Relaxed point defects in Pd2Ga (Pnma)

Each is one defect in a periodic cell, named by the atoms that it adds and removes. Nearby atoms may have rearranged, and its site needn't be the most stable one. Unless it was free, the lattice is the bulk crystal's, which may come from another functional.

One interstitial H atom (Ga8HPd16), relaxed in r2SCAN with the lattice free:
25
Lattice="-0.0285 -4.0379 -7.8812 5.5275 -0.0002 -7.8609 0.0604 -0.0041 15.7646" pbc="T T T"
Ga 3.914 -3.083 -10.908
Pd 5.289 -1.065 -9.436
Pd 3.662 -3.078 -8.361
Ga 4.391 -1.065 -6.96
H 1.921 -3.249 -6.824
Pd 0.207 -3.073 -6.22
Pd 3.03 -3.067 -5.477
Pd 4.658 -1.065 -4.407
Pd 0.907 -3.082 -3.381
Ga 3.934 -3.08 -2.989
Pd 2.54 -1.055 -2.285
Pd 5.318 -1.055 -1.56
Ga 1.172 -3.079 -0.833
Pd 3.691 -3.081 -0.45
Pd 1.902 -1.053 0.566
Ga 4.445 -1.057 0.915
Pd 0.265 -3.077 1.638
Pd 3.043 -3.09 2.374
Ga 1.668 -1.083 3.149
Pd 4.673 -1.064 3.475
Pd 0.911 -3.088 4.459
Pd 2.573 -1.072 5.602
Ga 1.181 -3.079 6.931
Pd 1.911 -1.069 8.434
Ga 1.679 -1.052 11.013
